Relaxed surfaces of Zr3Ga4O12 (P4/nbm)

Miller indices refer to the conventional cell with roughly a = 9.7 Å, c = 4.8 Å. A slab's termination, or an adsorbate's site, needn't be the most stable one. Unless it was free, the lattice is the bulk crystal's, which may come from another functional.

A (221) slab (32 Ga, 96 O and 24 Zr atoms), relaxed in r2SCAN:
152
Lattice="13.8063 0 0 6.9031 11.9773 0 0 0 25.7599" pbc="T T F"
O 8.575 11.672 7.411
O 12.135 11.672 7.411
O 5.502 4.885 7.832
O 15.207 4.885 7.832
O 3.452 2.352 8.014
O 6.702 7.978 8.053
O 14.008 7.978 8.053
Zr 3.452 0.192 8.249
O 10.355 9.372 8.247
O 6.638 2.082 8.326
O 14.072 2.082 8.326
O 15.466 10.733 8.286
O 19.049 10.733 8.286
Ga 5.159 3.174 8.422
Ga 15.55 3.174 8.422
O 17.258 8.406 8.354
O 8.961 1.167 8.515
O 11.749 1.167 8.515
Ga 5.169 8.93 8.631
Ga 15.54 8.93 8.631
Zr 0.168 0.077 8.651
Zr 6.735 0.077 8.651
Ga 8.665 8.741 8.691
Ga 12.045 8.741 8.691
Zr 6.792 6.002 8.752
Zr 13.917 6.002 8.752
Zr 17.258 11.737 8.886
Ga 8.664 2.836 9.095
Ga 12.045 2.836 9.095
O 10.355 3.679 9.346
O 7.657 4.303 9.434
O 13.052 4.303 9.434
O 8.709 7.1 9.507
O 12.001 7.1 9.507
O 7.808 10.026 9.629
O 12.901 10.026 9.629
O 1.993 0.541 9.77
O 4.91 0.541 9.77
O 5.08 3.512 10.28
O 15.629 3.512 10.28
O 5.363 8.853 10.557
O 15.346 8.853 10.557
O 6.26 6.033 10.678
O 14.45 6.033 10.678
O 14.433 11.826 10.737
O 20.082 11.826 10.737
O 10.355 0.207 10.931
O 17.258 6.267 10.98
O 8.685 2.645 11.14
O 12.025 2.645 11.14
Ga 5.011 7.209 11.336
Ga 15.699 7.209 11.336
Zr 3.452 4.054 11.385
Ga 8.785 7.084 11.355
Ga 11.925 7.084 11.355
Ga 1.909 0.991 11.514
Ga 4.994 0.991 11.514
Zr 6.84 4.011 11.493
Zr 13.87 4.011 11.493
Zr 10.355 4.066 11.484
Zr 6.958 10.01 11.453
Zr 13.751 10.01 11.453
Ga 8.719 0.874 11.638
Ga 11.99 0.874 11.638
O 8.76 5.27 11.662
O 11.949 5.27 11.662
O 3.452 1.922 11.994
O 10.355 7.809 12.067
O 7.565 8.158 12.199
O 13.144 8.158 12.199
O 6.311 2.031 12.277
O 14.398 2.031 12.277
O 8.592 11.269 12.315
O 12.118 11.269 12.315
O 5.07 4.536 12.627
O 15.639 4.536 12.627
O 5.07 7.482 13.133
O 15.639 7.482 13.133
O 8.592 0.749 13.445
O 12.118 0.749 13.445
O 6.311 9.988 13.483
O 14.398 9.988 13.483
O 7.565 3.86 13.561
O 13.144 3.86 13.561
O 10.355 4.21 13.693
O 17.258 10.096 13.765
O 8.76 6.748 14.098
O 11.949 6.748 14.098
Ga 8.719 11.144 14.122
Ga 11.99 11.144 14.122
Ga 15.716 11.028 14.246
Ga 18.8 11.028 14.246
Zr 6.958 2.008 14.307
Zr 13.751 2.008 14.307
Zr 6.84 8.007 14.267
Zr 10.355 7.953 14.276
Zr 13.87 8.007 14.267
Ga 5.011 4.81 14.423
Ga 15.699 4.81 14.423
Ga 8.785 4.935 14.405
Ga 11.925 4.935 14.405
Zr 17.258 7.965 14.374
O 8.685 9.373 14.62
O 12.025 9.373 14.62
O 3.452 5.752 14.78
O 10.355 11.811 14.829
O 0.627 0.192 15.023
O 6.276 0.192 15.023
O 6.26 5.986 15.082
O 14.45 5.986 15.082
O 5.363 3.165 15.203
O 15.346 3.165 15.203
O 5.08 8.507 15.48
O 15.629 8.507 15.48
O 15.799 11.477 15.99
O 18.717 11.477 15.99
O 7.808 1.993 16.131
O 12.901 1.993 16.131
O 8.709 4.919 16.253
O 12.001 4.919 16.253
O 7.657 7.716 16.326
O 13.052 7.716 16.326
O 10.355 8.339 16.414
Ga 8.664 9.182 16.665
Ga 12.045 9.182 16.665
Zr 3.452 0.282 16.873
Zr 6.792 6.017 17.008
Zr 13.917 6.017 17.008
Ga 5.169 3.089 17.129
Ga 15.54 3.089 17.129
Ga 8.665 3.277 17.069
Ga 12.045 3.277 17.069
Zr 13.974 11.941 17.109
Zr 20.542 11.941 17.109
O 8.961 10.852 17.245
O 11.749 10.852 17.245
Ga 5.159 8.844 17.338
Ga 15.55 8.844 17.338
O 3.452 3.612 17.406
O 6.638 9.937 17.434
O 14.072 9.937 17.434
O 1.66 1.286 17.474
O 5.243 1.286 17.474
O 10.355 2.647 17.513
Zr 17.258 11.827 17.511
O 6.702 4.04 17.707
O 14.008 4.04 17.707
O 17.258 9.666 17.746
O 5.502 7.133 17.928
O 15.207 7.133 17.928
O 8.575 0.347 18.349
O 12.135 0.347 18.349

A (310) slab (32 Ga, 96 O and 24 Zr atoms), relaxed in r2SCAN with the first 56 atoms held:
152
Lattice="4.8939 0 0 0 30.8717 0 0 0 27.3335" pbc="T T F"
Ga 0 10.217 11.473
Ga 0 25.652 11.473
O 0.953 13.95 11.562
O 3.941 29.385 11.562
Ga 0 2.376 11.717
Ga 0 17.812 11.717
O 1.331 5.811 12.044
O 3.563 21.247 12.044
O 3.941 3.888 12.248
O 0.953 19.323 12.248
Zr 2.447 0 12.306
Zr 2.447 7.718 12.306
Zr 2.447 15.436 12.306
Zr 2.447 23.154 12.306
O 3.941 11.548 12.363
O 0.953 26.984 12.363
O 1.331 9.625 12.567
O 3.563 25.061 12.567
Ga 0 13.059 12.894
Ga 0 28.495 12.894
O 0.953 1.486 13.049
O 3.941 16.922 13.049
Ga 0 5.219 13.138
Ga 0 20.655 13.138
O 3.563 14.154 13.486
O 1.331 29.59 13.486
O 3.563 6.349 13.659
O 3.563 9.072 13.674
O 1.331 21.785 13.659
O 1.331 24.507 13.674
Zr 2.447 10.805 13.849
Zr 2.447 26.241 13.849
O 1.331 12.539 14.024
O 1.331 15.261 14.039
O 3.563 27.975 14.024
O 3.563 30.697 14.039
O 1.331 7.456 14.213
O 3.563 22.892 14.213
Ga 0 0.955 14.56
O 0.953 4.688 14.65
Ga 0 16.391 14.56
O 3.941 20.124 14.65
Ga 0 8.551 14.804
Ga 0 23.987 14.804
O 3.563 11.985 15.131
O 1.331 27.421 15.131
O 0.953 10.062 15.335
O 3.941 25.498 15.335
Zr 2.447 6.174 15.393
Zr 2.447 13.892 15.393
Zr 2.447 21.61 15.393
Zr 2.447 29.328 15.393
O 3.941 2.287 15.45
O 0.953 17.723 15.45
O 1.331 0.364 15.654
O 3.563 15.799 15.654
O 0.88 12.662 7.493
O 4.014 28.098 7.493
O 1.714 0.027 7.616
O 3.179 15.463 7.616
O 1.108 2.487 7.932
O 3.786 17.923 7.932
Zr 2.444 13.751 8.049
Zr 2.45 29.187 8.049
O 3.272 10.776 8.221
O 1.622 26.212 8.221
O 3.867 7.845 8.524
O 1.027 23.281 8.524
Ga 4.808 11.646 8.636
Ga 0.086 27.082 8.636
Ga 0.31 3.743 8.881
Ga 4.584 19.179 8.881
O 1.25 15.09 8.995
O 3.644 30.526 8.995
Zr 2.304 1.417 9.073
Zr 2.59 16.852 9.073
Zr 2.637 9.195 9.236
Zr 2.257 24.631 9.236
O 3.455 3.485 9.298
O 1.017 5.391 9.256
O 1.439 18.921 9.298
O 3.877 20.827 9.256
O 3.827 13.122 9.447
O 1.067 28.558 9.447
Ga 0.022 6.924 9.695
Ga 4.872 22.36 9.695
O 0.861 10.664 9.871
O 4.033 26.1 9.871
Ga 4.88 14.487 10.103
Ga 0.014 29.923 10.103
O 1.335 7.976 10.409
O 3.559 23.412 10.409
O 1.301 0.255 10.539
O 1.222 3.007 10.532
O 3.593 15.691 10.539
O 3.672 18.442 10.532
Zr 2.539 4.697 10.77
Zr 2.355 20.133 10.77
O 3.627 6.366 10.931
O 1.267 21.802 10.931
O 3.546 9.09 11.006
O 1.348 24.526 11.006
O 3.513 1.324 11.185
O 1.381 16.76 11.185
Ga 0.002 3.798 15.906
Ga 4.892 19.234 15.906
O 3.936 7.578 16.16
Ga 4.881 11.413 16.245
O 0.957 23.014 16.16
Ga 0.013 26.848 16.245
O 3.463 4.759 16.408
O 1.431 20.195 16.408
O 1.363 12.528 16.715
O 1.258 15.239 16.731
O 3.53 27.963 16.715
O 3.636 30.675 16.731
Zr 2.547 1.473 16.9
Zr 2.347 16.909 16.9
O 1.22 3.131 17.081
O 3.674 18.567 17.081
O 1.317 6.014 17.171
O 3.577 21.45 17.171
O 3.591 13.683 17.272
O 1.303 29.119 17.272
Ga 4.722 6.998 17.804
Ga 0.172 22.434 17.804
O 4.068 10.985 17.861
O 0.826 26.421 17.861
Ga 4.861 14.783 18.001
Ga 0.033 30.219 18.001
O 3.51 2.662 18.345
O 1.384 18.098 18.345
Zr 2.446 4.649 18.37
Zr 2.448 20.085 18.37
O 1.042 0.852 18.466
Zr 2.275 12.567 18.489
O 3.852 16.288 18.466
Zr 2.619 28.003 18.489
Ga 0.369 2.536 18.83
O 0.556 8.287 18.804
Ga 0.342 9.989 18.841
Ga 4.525 17.972 18.83
O 4.338 23.722 18.804
Ga 4.552 25.425 18.841
O 3.743 5.937 18.905
O 1.151 21.373 18.905
O 1.034 13.904 19.184
O 3.86 29.34 19.184
O 1.648 11.001 19.477
O 3.246 26.437 19.477
O 1.211 3.834 19.703
O 3.682 19.27 19.703

A (110) slab (16 Ga, 48 O and 12 Zr atoms), relaxed in r2SCAN with the first 28 atoms held:
76
Lattice="4.8939 0 0 0 13.8063 0 0 0 27.7634" pbc="T T F"
Zr 2.447 0 11.57
O 3.941 1.662 11.57
O 3.941 5.241 11.57
Zr 2.447 6.903 11.57
O 0.953 8.565 11.57
O 0.953 12.145 11.57
O 1.331 0.619 13.199
Ga 0 1.862 13.16
Ga 0 5.041 13.16
O 1.331 6.284 13.199
O 3.563 7.522 13.199
Ga 0 8.765 13.16
Ga 0 11.944 13.16
O 3.563 13.187 13.199
O 0.953 3.452 13.36
O 3.941 10.355 13.36
O 3.563 1.823 14.403
O 3.563 5.08 14.403
O 1.331 8.726 14.403
O 1.331 11.983 14.403
Zr 2.447 0 15.022
Zr 2.447 3.452 15.022
Zr 2.447 6.903 15.022
Zr 2.447 10.355 15.022
O 1.331 1.823 15.641
O 1.331 5.08 15.641
O 3.563 8.726 15.641
O 3.563 11.983 15.641
O 1.578 1.64 7.291
O 1.578 5.263 7.291
O 3.316 8.543 7.291
O 3.316 12.166 7.291
Zr 2.165 3.452 8.034
Zr 2.729 10.355 8.034
Zr 2.447 0 8.191
Zr 2.447 6.903 8.191
O 3.577 1.878 8.651
O 3.577 5.025 8.651
O 1.317 8.781 8.651
O 1.317 11.929 8.651
O 0.908 3.452 9.67
O 3.986 10.355 9.67
Ga 4.826 1.843 9.937
Ga 4.826 5.06 9.937
Ga 0.068 8.746 9.937
Ga 0.068 11.963 9.937
O 1.307 0.627 9.966
O 1.307 6.277 9.966
O 3.587 7.53 9.966
O 3.587 13.18 9.966
O 3.954 3.452 16.732
O 0.94 10.355 16.732
O 3.576 0.579 16.822
O 3.576 6.324 16.822
O 1.318 7.482 16.822
O 1.318 13.227 16.822
Ga 4.886 1.829 16.861
Ga 4.886 5.075 16.861
Ga 0.008 8.732 16.861
Ga 0.008 11.978 16.861
O 1.039 1.698 18.445
O 1.039 5.205 18.445
O 3.855 8.601 18.445
O 3.855 12.108 18.445
Zr 2.447 0 18.522
Zr 2.447 6.903 18.522
O 3.559 0.893 19.932
Ga 0.051 1.96 19.941
Ga 0.051 4.943 19.941
O 3.559 6.01 19.932
O 1.335 7.796 19.932
Ga 4.843 8.863 19.941
Ga 4.843 11.846 19.941
O 1.335 12.913 19.932
O 0.257 3.452 20.864
O 4.637 10.355 20.864

A (111) slab (24 Ga, 72 O and 18 Zr atoms), relaxed in r2SCAN:
114
Lattice="10.9205 0 0 2.1932 10.698 0 0 0 27.0402" pbc="T T F"
O 9.499 7.061 7.555
O 6.163 5.019 7.751
O 4.117 7.368 7.883
O 8.617 9.636 8.096
Zr 8.222 5.825 8.195
O 4.149 1.593 8.267
O 6.853 1.523 8.607
Ga 6.529 3.334 8.625
Ga 4.58 5.728 8.558
O 10.062 1.779 8.706
O 12.052 7.264 8.79
Ga 2.749 8.009 8.777
Ga 8.537 0.975 8.876
O 3.007 4.799 8.892
Zr 5.134 0.084 9.141
O 8.195 3.967 9.095
Zr 9.646 8.396 9.184
O 7.751 7.171 9.499
O 10.979 10.038 9.601
Zr 3.224 2.705 9.664
O 5.745 9.344 9.67
O 1.82 1.189 9.758
Zr 1.131 5.491 9.819
O 9.994 5.631 9.768
O 5.283 3.535 9.891
O 1.129 3.523 9.951
O 2.786 9.14 10.187
Ga 10.985 2.048 10.257
O 5.092 6.239 10.33
Ga 6.242 7.708 10.405
Ga 4.286 10.244 10.428
O 8.398 9.498 10.604
O 4.35 1.157 10.797
Ga 8.919 4.503 10.804
O 10.857 8.022 11.285
O 9.573 2.959 11.47
Zr 11.979 9.765 11.482
O 10.936 0.738 11.586
O 3.465 3.803 11.599
Zr 5.393 4.532 11.629
O 7.379 5.084 11.655
O 1.401 5.711 11.855
O 6.513 7.679 12.219
O 4.541 10.223 12.249
Ga 8.653 9.472 12.386
Ga 4.585 1.247 12.593
Ga 10.884 6.767 12.614
O 10.232 10.486 12.603
O 5.817 2.653 12.758
Ga 2.166 4.246 12.774
O 9.65 5.416 12.766
O 0.918 2.947 12.989
O 1.992 9.615 13.309
O 7.201 10.245 13.26
O 8.942 7.953 13.423
Zr 1.117 0.8 13.52
Zr 9.928 3.386 13.52
Zr 7.65 6.178 13.52
Zr 5.45 8.875 13.52
O 5.652 5.269 13.617
O 3.227 1.714 13.731
O 3.757 7.435 13.78
O 9.974 1.426 14.051
Ga 8.451 0.464 14.267
O 7.995 4.066 14.274
O 11.472 7.266 14.283
Ga 6.424 3.128 14.426
O 2.911 4.514 14.437
Ga 2.176 8.19 14.448
Ga 4.221 5.857 14.654
O 6.408 7.594 14.821
O 4.312 10.037 14.792
O 7.169 1.508 15.186
O 8.777 6.224 15.386
Zr 9.716 8.058 15.411
O 10.818 9.801 15.441
O 1.399 1.866 15.454
Zr 3.267 2.658 15.558
O 10.417 3.648 15.571
O 5.199 3.407 15.755
Ga 9.036 4.599 16.236
O 2.312 8.402 16.243
O 4.247 6.112 16.436
Ga 6.435 7.864 16.635
Ga 4.343 10.29 16.613
O 8.104 8.697 16.71
Ga 11.026 2.082 16.783
O 3.532 0.84 16.853
O 9.368 1.335 17.09
O 10.714 7.966 17.149
Zr 7.439 1.729 17.221
O 0.595 0.19 17.282
O 7.716 3.772 17.272
O 3.2 3.692 17.44
O 4.931 8.681 17.371
Zr 11.941 9.817 17.376
O 6.657 6.279 17.542
Zr 5.077 4.669 17.856
O 9.707 5.2 17.946
Zr 3.205 7.419 17.899
O 9.934 10.449 18.148
Ga 1.649 4.265 18.164
Ga 4.648 0.649 18.263
O 5.703 2.084 18.25
O 11.475 2.932 18.334
O 1.45 6.024 18.433
Ga 10.661 6.706 18.415
Ga 8.708 9.096 18.482
Zr 7.882 5.547 18.845
O 1.925 8.687 18.773
O 4.068 5.925 18.944
O 7.194 9.878 19.158
O 9.085 7.402 19.29
O 6.413 4.544 19.485
